Relaxed structures from a DFT study of Ti on Si's site at the C core of the basal 90° Shockley partial in SiC (P63mc)

They can include metastable forms and reference structures, such as a clean host or a free molecule. Learned potentials proposed many of the starting structures, and made any amorphous part.

The defect in the dipole's cell (C448Si447Ti, charge -1, net moment 1 μB), relaxed in r2SCAN:
896
Lattice="19.5527 -20.1928 -1.5565 17.7566 20.1928 1.5522 0 0 12.3107" pbc="T T T"
C 8.896 -5.512 -0.065
C 17.578 -17.965 -0.013
Si 19.37 -17.341 -0.008
C 19.453 -15.448 -0.009
Si 15.938 -14.797 -0.01
Si 21.243 -14.821 -0.009
C 15.97 -12.907 -0.011
C 21.283 -12.918 -0.011
Si 14.205 -12.278 -0.012
Si 19.512 -12.287 -0.011
Si 24.851 -12.3 -0.017
C 14.205 -10.407 -0.013
C 19.521 -10.395 -0.011
C 24.863 -10.389 -0.013
Si 12.429 -9.795 -0.015
Si 17.742 -9.766 -0.011
Si 23.083 -9.751 -0.011
Si 28.433 -9.755 -0.014
C 12.414 -7.925 -0.021
C 17.722 -7.875 -0.011
C 23.076 -7.84 -0.009
C 28.443 -7.825 -0.008
Si 8.886 -7.355 -0.035
Si 14.174 -7.29 -0.014
Si 19.49 -7.24 -0.01
Si 24.858 -7.194 -0.008
Si 30.236 -7.203 -0.016
C 14.137 -5.42 -0.013
C 19.438 -5.351 -0.009
C 24.83 -5.282 -0.003
C 30.263 -5.285 -0.02
Si 10.653 -4.894 -0.028
Si 5.419 -4.808 -0.02
Si 15.877 -4.752 -0.009
Si 21.202 -4.705 -0.01
Si 32.085 -4.688 -0.011
Si 26.62 -4.615 0.031
C 10.68 -3.075 -0.031
C 5.503 -2.921 -0.015
C 15.782 -2.863 -0.003
C 21.088 -2.81 -0.012
C 32.166 -2.782 -0.016
Si 13.992 -2.263 0.001
Si 3.805 -2.233 0.012
Si 19.266 -2.198 -0.007
Si 24.642 -2.114 0.012
Si 30.378 -2.107 -0.028
C 13.787 -0.376 0.022
C 19.057 -0.313 -0.004
C 36.014 -0.303 -0.005
C 26.565 -2.681 0.092
C 4.068 -0.339 0.071
Si 11.96 0.186 0.063
Si 5.958 0.256 0.114
Si 27.169 0.537 0.371
Ti 9.214 0.229 1.069
C 8.104 -3.02 1.356
Si 25.077 0.535 1.404
C 20.23 -17.978 1.534
Si 22.039 -17.359 1.539
C 22.117 -15.461 1.532
C 16.805 -15.433 1.528
Si 18.584 -14.808 1.528
Si 23.918 -14.843 1.526
C 13.325 -12.886 1.528
C 18.623 -12.912 1.528
C 23.952 -12.93 1.525
Si 16.856 -12.283 1.527
Si 22.178 -12.291 1.527
C 11.549 -10.416 1.526
C 16.861 -10.401 1.526
C 22.19 -10.39 1.528
C 27.539 -10.398 1.525
Si 9.773 -9.811 1.523
Si 15.085 -9.78 1.526
Si 20.408 -9.76 1.528
Si 25.76 -9.747 1.527
C 9.767 -7.95 1.511
C 15.066 -7.9 1.525
C 20.392 -7.861 1.529
C 25.762 -7.825 1.53
Si 11.532 -7.331 1.524
Si 16.825 -7.259 1.528
Si 22.167 -7.222 1.529
Si 27.55 -7.183 1.535
C 6.267 -5.452 1.515
C 11.515 -5.476 1.525
C 16.776 -5.375 1.53
C 22.12 -5.328 1.531
C 27.558 -5.264 1.547
Si 8.045 -4.868 1.454
Si 13.249 -4.8 1.526
Si 18.527 -4.727 1.53
Si 23.892 -4.673 1.533
Si 29.387 -4.653 1.533
C 2.898 -2.866 1.542
C 13.184 -2.925 1.536
C 18.416 -2.834 1.533
C 23.776 -2.779 1.535
C 29.457 -2.757 1.534
Si 6.411 -2.344 1.52
Si 11.409 -2.333 1.514
Si 16.61 -2.219 1.539
Si 21.938 -2.174 1.532
Si 33.121 -2.173 1.528
C 21.692 -0.292 1.529
C 33.362 -0.28 1.501
Si 19.891 0.328 1.538
Si 35.164 0.337 1.525
Si 29.927 0.394 1.524
C 14.37 2.17 1.549
C 19.721 2.22 1.54
C 8.87 2.27 1.462
Si 5.177 2.805 1.549
Si 10.691 2.751 1.531
Si 16.14 2.815 1.544
Si 21.464 2.864 1.539
Si 31.857 2.893 1.544
C 5.244 4.709 1.539
C 10.682 4.675 1.536
C 16.06 4.709 1.542
C 21.392 4.749 1.545
C 31.92 4.778 1.543
Si 7.051 5.329 1.517
Si 12.457 5.315 1.541
Si 17.83 5.352 1.542
Si 28.424 5.456 1.548
C 7.073 7.249 1.53
C 12.442 7.231 1.542
C 17.795 7.249 1.543
C 23.116 7.281 1.547
C 28.425 7.318 1.542
Si 10.653 7.859 1.54
Si 16.008 7.866 1.543
Si 21.339 7.887 1.544
Si 26.649 7.913 1.548
C 10.658 9.779 1.543
C 16.006 9.764 1.544
C 21.328 9.764 1.543
C 26.643 9.772 1.538
Si 14.229 10.402 1.544
Si 19.558 10.396 1.544
Si 24.868 10.382 1.54
C 24.868 12.247 1.535
C 14.253 12.31 1.547
C 19.574 12.288 1.545
Si 16.043 12.93 1.547
Si 21.351 12.901 1.542
C 16.1 14.825 1.55
C 21.396 14.783 1.544
Si 27.663 -2.092 1.608
C 11.169 -0.504 1.569
C 1.352 -0.314 1.551
C 16.393 -0.334 1.555
Si 3.164 0.308 1.567
Si 14.56 0.274 1.579
C 3.349 2.2 1.553
C 30.082 2.287 1.558
C 24.909 2.386 1.551
Si 26.66 2.99 1.602
C 26.663 4.844 1.574
Si 23.143 5.403 1.551
Si 17.898 15.451 1.55
C 18.01 17.348 1.557
Si 16.262 17.995 1.553
C 28.156 -0.239 1.737
C 6.803 -0.503 1.757
C 8.283 -0.586 2.621
Si 8.826 -2.365 2.922
Si 8.885 -7.342 3.045
C 8.883 -5.487 3.021
Si 10.625 -4.841 3.048
Si 24.683 -2.118 3.044
C 24.41 -0.236 3
C 30.821 -0.248 3.015
Si 22.552 0.36 3.048
Si 7.919 2.775 2.989
C 17.574 -17.964 3.066
Si 19.366 -17.34 3.07
C 19.45 -15.447 3.068
Si 15.949 -14.783 3.067
Si 21.24 -14.82 3.068
C 15.976 -12.9 3.067
C 21.281 -12.917 3.066
Si 14.208 -12.28 3.068
Si 19.51 -12.287 3.067
Si 24.851 -12.301 3.063
C 14.207 -10.409 3.066
C 19.52 -10.395 3.067
C 24.864 -10.389 3.066
Si 12.432 -9.799 3.064
Si 17.741 -9.768 3.067
Si 23.083 -9.751 3.067
Si 28.433 -9.754 3.067
C 12.421 -7.934 3.059
C 17.721 -7.876 3.067
C 23.076 -7.84 3.068
C 28.443 -7.824 3.075
Si 14.175 -7.29 3.063
Si 19.489 -7.241 3.068
Si 24.859 -7.195 3.069
Si 30.237 -7.203 3.077
C 14.138 -5.418 3.064
C 19.437 -5.353 3.069
C 24.833 -5.285 3.069
C 30.265 -5.285 3.085
Si 5.423 -4.808 3.062
Si 15.875 -4.749 3.069
Si 21.2 -4.707 3.069
Si 32.091 -4.696 3.075
Si 26.623 -4.618 3.076
C 10.588 -2.961 3.055
C 5.516 -2.926 3.067
C 15.775 -2.858 3.076
C 21.082 -2.815 3.07
C 32.186 -2.801 3.079
C 26.573 -2.686 3.079
Si 13.979 -2.253 3.077
Si 3.803 -2.24 3.078
Si 19.263 -2.199 3.072
Si 30.415 -2.111 3.07
C 13.699 -0.373 3.135
C 3.989 -0.342 3.107
C 19.046 -0.316 3.071
C 36.004 -0.301 3.075
Si 11.779 0.193 3.143
Si 0.509 0.323 3.093
Si 5.792 0.256 3.15
Si 17.243 0.308 3.082
Si 32.565 0.36 3.052
C 11.638 2.108 3.081
C 6.057 2.151 3.077
C 17.065 2.202 3.079
C 22.352 2.247 3.08
C 32.71 2.254 3.077
C 27.525 2.376 3.148
Si 13.43 2.77 3.086
Si 18.818 2.842 3.077
Si 24.068 2.929 3.101
Si 34.485 2.87 3.077
Si 29.276 2.997 3.093
C 7.934 4.691 3.055
C 13.368 4.677 3.081
C 18.736 4.729 3.08
C 24.028 4.8 3.1
C 29.299 4.849 3.083
Si 9.75 5.29 3.069
Si 15.147 5.329 3.082
Si 20.495 5.373 3.082
Si 25.78 5.443 3.107
Si 31.069 5.434 3.082
C 9.755 7.222 3.079
C 15.118 7.237 3.083
C 20.46 7.262 3.082
C 25.768 7.308 3.091
Si 7.975 7.873 3.075
Si 13.33 7.86 3.082
Si 18.68 7.877 3.082
Si 23.992 7.903 3.086
Si 29.309 7.915 3.082
C 13.332 9.77 3.084
C 18.672 9.765 3.082
C 23.983 9.768 3.08
Si 11.553 10.422 3.083
Si 16.898 10.399 3.083
Si 22.212 10.392 3.081
C 11.57 12.347 3.086
C 16.921 12.298 3.085
C 22.221 12.272 3.08
Si 18.703 12.92 3.084
Si 23.996 12.872 3.073
Si 13.369 12.952 3.085
C 18.759 14.81 3.087
C 13.415 14.853 3.086
Si 20.547 15.432 3.085
Si 15.226 15.468 3.088
C 15.332 17.367 3.089
Si 18.921 17.982 3.095
Si 27.876 0.564 3.444
Si 8.34 0.221 4.33
C 8.067 -3.024 4.51
Si 29.97 0.539 4.473
C 8.777 2.099 4.516
C 20.228 -17.977 4.609
Si 22.035 -17.357 4.613
C 22.115 -15.46 4.607
C 16.803 -15.436 4.606
Si 18.583 -14.81 4.608
Si 23.915 -14.842 4.602
C 13.322 -12.893 4.607
C 18.622 -12.913 4.607
C 23.95 -12.93 4.601
Si 16.856 -12.283 4.607
Si 22.176 -12.291 4.605
C 11.55 -10.416 4.603
C 16.86 -10.4 4.606
C 22.19 -10.39 4.605
C 27.539 -10.399 4.603
Si 9.773 -9.811 4.598
Si 15.085 -9.778 4.605
Si 20.409 -9.759 4.606
Si 25.76 -9.747 4.605
C 9.767 -7.951 4.584
C 15.065 -7.897 4.604
C 20.394 -7.859 4.606
C 25.762 -7.824 4.609
Si 11.531 -7.328 4.589
Si 16.825 -7.258 4.605
Si 22.17 -7.22 4.607
Si 27.546 -7.174 4.614
C 6.261 -5.464 4.596
C 11.513 -5.469 4.582
C 16.775 -5.374 4.607
C 22.127 -5.323 4.608
C 27.536 -5.239 4.626
Si 8.028 -4.873 4.562
Si 13.251 -4.803 4.601
Si 18.527 -4.727 4.608
Si 23.904 -4.666 4.607
Si 29.341 -4.602 4.61
C 2.9 -2.861 4.618
C 13.187 -2.925 4.61
C 18.414 -2.835 4.611
C 23.811 -2.764 4.598
C 29.339 -2.628 4.606
Si 11.416 -2.373 4.618
Si 6.394 -2.29 4.611
Si 16.611 -2.218 4.613
Si 21.95 -2.172 4.601
Si 33.132 -2.174 4.609
C 1.363 -0.315 4.639
C 16.407 -0.333 4.62
C 21.694 -0.292 4.578
C 33.363 -0.282 4.607
Si 14.589 0.281 4.63
Si 19.891 0.328 4.599
Si 35.162 0.337 4.617
Si 25.118 0.387 4.599
C 3.362 2.194 4.638
C 14.39 2.177 4.619
C 19.717 2.22 4.615
C 24.956 2.285 4.632
C 30.14 2.389 4.622
Si 10.669 2.679 4.597
Si 5.196 2.792 4.634
Si 16.152 2.82 4.618
Si 21.458 2.865 4.616
Si 31.891 2.935 4.618
C 10.648 4.623 4.612
C 5.249 4.701 4.623
C 16.067 4.712 4.619
C 21.39 4.75 4.62
C 26.66 4.831 4.649
C 31.94 4.806 4.619
Si 7.055 5.321 4.602
Si 12.444 5.293 4.616
Si 17.834 5.354 4.619
Si 23.137 5.416 4.627
Si 28.424 5.445 4.631
C 7.074 7.244 4.614
C 12.433 7.218 4.619
C 17.797 7.251 4.621
C 23.112 7.289 4.624
C 28.425 7.312 4.623
Si 10.65 7.859 4.617
Si 16.01 7.868 4.62
Si 21.337 7.89 4.621
Si 26.65 7.912 4.626
C 10.658 9.779 4.621
C 16.007 9.765 4.621
C 21.327 9.767 4.62
C 26.643 9.77 4.616
Si 14.23 10.405 4.622
Si 19.558 10.398 4.621
Si 24.869 10.384 4.617
C 14.253 12.313 4.624
C 19.575 12.288 4.622
C 24.869 12.252 4.612
Si 16.043 12.931 4.624
Si 21.352 12.902 4.62
C 16.1 14.826 4.626
C 21.398 14.784 4.621
Si 17.898 15.453 4.626
C 18.009 17.351 4.632
Si 16.259 17.996 4.63
Si 27.381 -2.063 4.674
C 6.581 -0.389 4.711
Si 3.186 0.302 4.665
Si 26.667 2.972 4.676
C 11.02 -0.543 4.823
C 26.893 -0.232 4.799
C 9.485 -0.557 5.529
Si 8.978 -2.39 5.979
C 17.578 -17.965 6.142
Si 19.369 -17.342 6.147
C 19.452 -15.448 6.146
Si 15.938 -14.797 6.145
Si 21.241 -14.821 6.146
C 15.97 -12.907 6.144
C 21.281 -12.918 6.144
Si 14.205 -12.278 6.144
Si 19.511 -12.287 6.144
Si 24.851 -12.303 6.139
C 14.205 -10.407 6.142
C 19.52 -10.395 6.144
C 24.865 -10.391 6.143
Si 12.43 -9.795 6.141
Si 17.743 -9.766 6.144
Si 23.083 -9.751 6.144
Si 28.434 -9.754 6.141
C 12.415 -7.924 6.136
C 17.723 -7.875 6.144
C 23.077 -7.841 6.146
C 28.444 -7.824 6.148
Si 8.886 -7.356 6.122
Si 14.173 -7.286 6.142
Si 19.49 -7.24 6.145
Si 24.859 -7.194 6.148
Si 30.237 -7.202 6.139
C 8.894 -5.512 6.097
C 14.134 -5.412 6.144
C 19.439 -5.351 6.146
C 30.263 -5.285 6.135
Si 10.649 -4.892 6.134
Si 5.415 -4.809 6.133
Si 15.876 -4.75 6.146
Si 21.202 -4.705 6.145
Si 32.085 -4.688 6.144
C 10.659 -3.063 6.143
C 5.493 -2.925 6.134
C 21.089 -2.81 6.143
C 32.166 -2.782 6.139
Si 19.268 -2.198 6.147
Si 30.378 -2.107 6.127
C 19.059 -0.313 6.149
C 24.233 -0.26 6.103
C 36.014 -0.303 6.15
C 30.644 -0.216 6.08
Si 22.488 0.351 6.128
Si 32.499 0.371 6.125
C 11.683 2.119 6.139
Si 7.947 2.733 6.101
C 7.95 4.659 6.135
Si 9.755 5.285 6.148
C 24.83 -5.282 6.152
Si 26.62 -4.615 6.187
C 15.778 -2.861 6.153
C 26.565 -2.681 6.247
Si 13.99 -2.257 6.153
Si 3.796 -2.235 6.166
Si 24.642 -2.114 6.167
C 13.787 -0.37 6.176
C 4.043 -0.341 6.229
Si 11.987 0.222 6.208
Si 0.504 0.323 6.167
Si 17.243 0.31 6.16
C 6.089 2.151 6.191
C 17.064 2.203 6.16
C 22.343 2.246 6.151
C 32.698 2.256 6.156
C 27.513 2.353 6.227
Si 13.457 2.789 6.15
Si 18.819 2.84 6.157
Si 24.062 2.933 6.154
Si 29.267 2.945 6.176
Si 34.481 2.867 6.159
C 13.377 4.687 6.156
C 18.737 4.728 6.159
C 24.025 4.802 6.159
C 29.292 4.817 6.169
Si 15.154 5.336 6.156
Si 20.496 5.372 6.16
Si 25.78 5.441 6.181
Si 31.062 5.423 6.16
C 9.756 7.217 6.154
C 15.121 7.24 6.158
C 20.461 7.261 6.16
C 25.767 7.307 6.167
Si 7.976 7.873 6.152
Si 13.331 7.859 6.156
Si 18.68 7.877 6.16
Si 23.992 7.902 6.163
Si 29.309 7.917 6.16
C 13.333 9.767 6.159
C 18.672 9.765 6.16
C 23.983 9.768 6.157
Si 11.556 10.417 6.16
Si 16.898 10.399 6.161
Si 22.211 10.391 6.158
C 11.576 12.336 6.164
C 16.921 12.299 6.162
C 22.219 12.269 6.158
Si 13.372 12.95 6.165
Si 18.703 12.92 6.162
Si 23.994 12.867 6.152
C 13.421 14.85 6.168
C 18.759 14.811 6.164
Si 20.547 15.434 6.162
Si 15.229 15.467 6.166
C 15.339 17.365 6.169
Si 18.922 17.982 6.173
Si 5.915 0.252 6.287
Si 27.169 0.537 6.527
Si 9.413 0.203 7.349
C 8.078 -3.026 7.527
Si 8.036 -4.874 7.616
Si 25.077 0.535 7.559
C 8.966 2.102 7.576
C 20.228 -17.978 7.69
Si 22.036 -17.359 7.693
C 22.115 -15.461 7.686
C 16.805 -15.434 7.683
Si 18.583 -14.808 7.684
Si 23.915 -14.844 7.68
C 13.325 -12.887 7.683
C 18.622 -12.912 7.683
C 23.95 -12.931 7.679
Si 16.856 -12.283 7.682
Si 22.177 -12.291 7.682
C 11.549 -10.417 7.681
C 16.861 -10.401 7.682
C 22.19 -10.39 7.683
C 27.54 -10.399 7.679
Si 9.773 -9.812 7.679
Si 15.085 -9.78 7.681
Si 20.408 -9.76 7.683
Si 25.76 -9.748 7.682
C 9.768 -7.951 7.667
C 15.066 -7.899 7.678
C 20.392 -7.861 7.684
C 25.763 -7.826 7.685
Si 11.532 -7.329 7.68
Si 16.826 -7.259 7.682
Si 22.167 -7.223 7.685
Si 27.55 -7.183 7.691
C 6.26 -5.457 7.671
C 11.514 -5.471 7.682
C 16.777 -5.375 7.683
C 22.12 -5.328 7.686
C 27.559 -5.264 7.703
Si 13.245 -4.791 7.682
Si 18.529 -4.727 7.685
Si 23.893 -4.673 7.689
Si 29.387 -4.653 7.689
C 2.892 -2.869 7.697
C 13.174 -2.902 7.692
C 18.418 -2.834 7.686
C 23.777 -2.779 7.691
C 29.457 -2.757 7.689
Si 6.378 -2.358 7.678
Si 11.399 -2.316 7.677
Si 16.615 -2.218 7.691
Si 21.939 -2.174 7.687
Si 33.121 -2.173 7.683
C 11.164 -0.426 7.735
C 1.343 -0.315 7.709
C 16.401 -0.333 7.705
C 21.693 -0.292 7.684
C 33.363 -0.281 7.656
Si 3.151 0.306 7.727
Si 14.58 0.281 7.727
Si 19.892 0.328 7.693
Si 35.165 0.336 7.68
Si 29.927 0.394 7.68
C 3.348 2.199 7.71
C 14.38 2.176 7.702
C 19.721 2.22 7.696
C 30.082 2.287 7.714
C 24.909 2.386 7.706
Si 5.179 2.803 7.705
Si 10.751 2.754 7.673
Si 16.147 2.819 7.699
Si 21.464 2.865 7.695
Si 31.857 2.893 7.699
C 5.243 4.706 7.696
C 10.684 4.662 7.689
C 16.064 4.712 7.697
C 21.392 4.749 7.7
C 26.663 4.845 7.729
C 31.92 4.777 7.699
Si 7.053 5.315 7.67
Si 12.464 5.314 7.696
Si 17.833 5.354 7.697
Si 23.143 5.403 7.706
Si 28.424 5.455 7.703
C 7.074 7.24 7.686
C 12.441 7.228 7.697
C 17.796 7.25 7.698
C 23.116 7.281 7.702
C 28.424 7.318 7.698
Si 10.652 7.856 7.695
Si 16.01 7.868 7.698
Si 21.339 7.887 7.7
Si 26.649 7.913 7.703
C 10.658 9.777 7.699
C 16.007 9.765 7.699
C 21.328 9.764 7.698
C 26.643 9.772 7.693
Si 14.229 10.402 7.7
Si 19.558 10.396 7.699
Si 24.867 10.382 7.695
C 24.867 12.248 7.69
C 14.253 12.31 7.703
C 19.574 12.287 7.7
Si 16.043 12.93 7.702
Si 21.35 12.901 7.697
C 16.1 14.825 7.705
C 21.393 14.782 7.698
Si 17.898 15.451 7.704
C 18.01 17.348 7.71
Si 16.262 17.995 7.707
Si 27.663 -2.092 7.763
Si 26.66 2.99 7.757
C 6.729 -0.517 7.897
C 28.157 -0.239 7.892
C 8.246 -0.517 8.582
Si 8.812 -2.341 9.078
Si 7.939 2.721 9.14
C 17.573 -17.964 9.222
Si 19.366 -17.34 9.226
C 19.45 -15.447 9.224
Si 15.949 -14.783 9.223
Si 21.239 -14.82 9.223
C 15.977 -12.9 9.223
C 21.28 -12.917 9.221
Si 14.208 -12.28 9.223
Si 19.51 -12.287 9.222
Si 24.852 -12.302 9.214
C 14.208 -10.41 9.221
C 19.52 -10.395 9.222
C 24.865 -10.39 9.22
Si 12.433 -9.8 9.218
Si 17.742 -9.768 9.222
Si 23.083 -9.751 9.222
Si 28.433 -9.754 9.221
C 12.422 -7.935 9.212
C 17.722 -7.876 9.222
C 23.076 -7.84 9.223
C 28.443 -7.825 9.23
Si 8.886 -7.344 9.2
Si 14.176 -7.289 9.215
Si 19.489 -7.241 9.223
Si 24.859 -7.195 9.224
Si 30.237 -7.203 9.232
C 8.882 -5.49 9.175
C 14.141 -5.416 9.213
C 19.437 -5.353 9.224
C 24.833 -5.285 9.225
C 30.265 -5.286 9.24
Si 5.415 -4.817 9.22
Si 10.62 -4.835 9.201
Si 15.878 -4.75 9.222
Si 21.2 -4.707 9.224
Si 32.091 -4.696 9.23
Si 26.623 -4.618 9.231
C 5.499 -2.939 9.227
C 10.578 -2.947 9.203
C 15.783 -2.859 9.226
C 21.082 -2.815 9.225
C 32.186 -2.801 9.234
C 26.573 -2.686 9.234
Si 13.993 -2.254 9.232
Si 3.792 -2.245 9.237
Si 19.264 -2.199 9.227
Si 24.683 -2.118 9.199
Si 30.416 -2.111 9.226
C 19.047 -0.316 9.226
C 36.002 -0.301 9.232
C 24.41 -0.236 9.156
C 30.821 -0.249 9.17
Si 17.245 0.308 9.238
Si 22.552 0.36 9.204
Si 32.565 0.36 9.208
C 6.064 2.135 9.226
C 11.661 2.112 9.241
C 17.064 2.203 9.237
C 22.351 2.247 9.236
C 32.71 2.254 9.232
Si 13.445 2.777 9.245
Si 18.818 2.842 9.234
Si 34.485 2.87 9.232
Si 29.276 2.997 9.248
C 7.948 4.65 9.187
C 13.373 4.68 9.237
C 18.736 4.729 9.236
C 29.299 4.848 9.238
Si 9.755 5.279 9.224
Si 15.15 5.332 9.238
Si 20.495 5.373 9.238
Si 31.069 5.434 9.237
C 9.755 7.214 9.232
C 15.119 7.238 9.237
C 20.46 7.261 9.238
C 25.768 7.308 9.246
Si 7.976 7.872 9.226
Si 13.33 7.859 9.238
Si 18.68 7.877 9.237
Si 23.992 7.902 9.241
Si 29.309 7.915 9.237
C 13.332 9.768 9.239
C 18.672 9.765 9.238
C 23.983 9.767 9.235
Si 11.553 10.422 9.238
Si 16.898 10.398 9.239
Si 22.211 10.391 9.236
C 11.57 12.347 9.241
C 16.92 12.297 9.24
C 22.218 12.27 9.235
Si 18.702 12.919 9.24
Si 23.993 12.869 9.229
Si 13.369 12.952 9.24
C 18.757 14.809 9.242
C 13.415 14.853 9.241
Si 20.544 15.429 9.24
Si 15.227 15.468 9.243
C 15.332 17.366 9.244
C 13.73 -0.371 9.276
C 3.975 -0.347 9.269
Si 5.774 0.24 9.303
Si 11.862 0.2 9.319
Si 0.505 0.322 9.251
C 27.525 2.376 9.304
Si 24.067 2.929 9.256
C 24.028 4.8 9.256
Si 25.78 5.443 9.262
Si 18.916 17.981 9.251
Si 27.876 0.564 9.599
Si 8.367 0.193 10.399
C 8.051 -3.032 10.647
Si 29.97 0.539 10.628
C 9.768 -7.952 10.739
Si 11.532 -7.329 10.741
C 11.516 -5.47 10.73
Si 8.022 -4.877 10.71
C 21.693 -0.292 10.734
C 8.784 2.086 10.679
Si 7.056 5.317 10.74
C 20.228 -17.976 10.763
Si 22.036 -17.356 10.767
C 22.116 -15.459 10.761
C 16.803 -15.435 10.762
Si 18.583 -14.809 10.763
Si 23.918 -14.842 10.754
C 13.322 -12.893 10.762
C 18.622 -12.913 10.762
C 23.951 -12.93 10.754
Si 16.857 -12.283 10.762
Si 22.177 -12.291 10.759
C 11.55 -10.416 10.758
C 16.86 -10.4 10.761
C 22.19 -10.39 10.761
C 27.538 -10.4 10.756
Si 9.774 -9.812 10.753
Si 15.085 -9.779 10.759
Si 20.409 -9.759 10.761
Si 25.76 -9.747 10.76
C 15.065 -7.898 10.757
C 20.394 -7.859 10.762
C 25.761 -7.823 10.764
Si 16.825 -7.258 10.76
Si 22.17 -7.22 10.762
Si 27.545 -7.174 10.769
C 6.257 -5.47 10.752
C 16.776 -5.375 10.762
C 22.127 -5.323 10.763
C 27.536 -5.24 10.781
Si 13.258 -4.809 10.754
Si 18.527 -4.727 10.763
Si 23.904 -4.666 10.762
Si 29.341 -4.602 10.765
C 2.898 -2.863 10.779
C 13.209 -2.939 10.757
C 18.416 -2.835 10.766
C 23.81 -2.764 10.754
C 29.339 -2.628 10.761
Si 11.447 -2.38 10.758
Si 6.389 -2.304 10.764
Si 16.614 -2.22 10.769
Si 21.95 -2.172 10.757
Si 33.132 -2.174 10.765
Si 27.381 -2.063 10.829
C 6.618 -0.408 10.84
C 1.363 -0.315 10.798
C 16.41 -0.334 10.776
C 33.362 -0.282 10.763
Si 3.186 0.302 10.824
Si 14.593 0.279 10.794
Si 19.889 0.327 10.756
Si 35.162 0.337 10.774
Si 25.117 0.387 10.755
C 3.361 2.194 10.79
C 14.384 2.174 10.782
C 19.716 2.219 10.771
C 24.956 2.285 10.788
C 30.14 2.389 10.777
Si 10.672 2.673 10.759
Si 5.196 2.788 10.783
Si 16.148 2.819 10.778
Si 21.457 2.864 10.772
Si 31.891 2.935 10.773
Si 26.667 2.972 10.831
C 10.648 4.619 10.768
C 5.249 4.698 10.771
C 16.065 4.711 10.776
C 21.39 4.75 10.776
C 26.66 4.831 10.804
C 31.94 4.806 10.774
Si 12.444 5.291 10.774
Si 17.833 5.354 10.776
Si 23.137 5.415 10.782
Si 28.424 5.445 10.787
C 7.074 7.242 10.757
C 12.432 7.216 10.774
C 17.796 7.25 10.776
C 23.112 7.289 10.779
C 28.425 7.311 10.778
Si 10.65 7.858 10.772
Si 16.01 7.868 10.776
Si 21.337 7.889 10.777
Si 26.65 7.912 10.782
C 10.658 9.778 10.775
C 16.006 9.765 10.777
C 21.327 9.766 10.775
C 26.643 9.77 10.771
Si 14.229 10.405 10.777
Si 19.557 10.396 10.777
Si 24.868 10.383 10.772
C 14.253 12.313 10.779
C 19.572 12.286 10.778
C 24.868 12.251 10.767
Si 16.043 12.931 10.779
Si 21.349 12.899 10.776
C 16.099 14.826 10.781
C 21.391 14.779 10.777
Si 17.897 15.452 10.782
C 18.008 17.35 10.789
Si 16.258 17.995 10.786
C 11.112 -0.555 10.905
C 26.893 -0.232 10.954
C 9.592 -0.652 11.409
Si 9.013 -2.368 12.079
C 30.643 -0.216 12.235
C 24.233 -0.26 12.259
Si 0.504 0.324 12.324
Si 17.238 0.307 12.32
Si 22.488 0.351 12.284
Si 32.498 0.371 12.281
C 11.646 2.101 12.311
C 6.082 2.156 12.336
C 17.062 2.201 12.317
C 22.343 2.246 12.306
C 32.698 2.256 12.311
Si 7.923 2.778 12.266
Si 13.433 2.776 12.315
Si 18.817 2.838 12.314
Si 24.062 2.933 12.31
Si 29.267 2.945 12.331
Si 34.481 2.867 12.314
C 7.939 4.692 12.272
C 13.369 4.68 12.313
C 18.736 4.727 12.315
C 24.025 4.802 12.314
C 29.292 4.817 12.324
Si 9.753 5.29 12.304
Si 15.148 5.33 12.313
Si 20.495 5.371 12.316
Si 25.78 5.441 12.336
Si 31.062 5.423 12.315
C 9.756 7.221 12.309
C 15.119 7.236 12.314
C 20.46 7.261 12.316
C 25.767 7.307 12.322
Si 7.975 7.872 12.303
Si 13.33 7.859 12.312
Si 18.68 7.877 12.316
Si 23.992 7.902 12.318
Si 29.309 7.916 12.315
C 13.333 9.767 12.314
C 18.672 9.764 12.316
C 23.983 9.767 12.312
Si 11.555 10.417 12.315
Si 16.898 10.398 12.316
Si 22.211 10.389 12.314
C 11.576 12.336 12.319
C 16.92 12.298 12.318
C 22.217 12.267 12.313
Si 13.371 12.95 12.32
Si 18.703 12.92 12.317
Si 23.992 12.863 12.308
C 13.421 14.849 12.323
C 18.758 14.81 12.32
Si 20.546 15.433 12.319
Si 15.229 15.467 12.322
C 15.338 17.365 12.326
Si 18.921 17.982 12.332
C 27.513 2.353 12.383
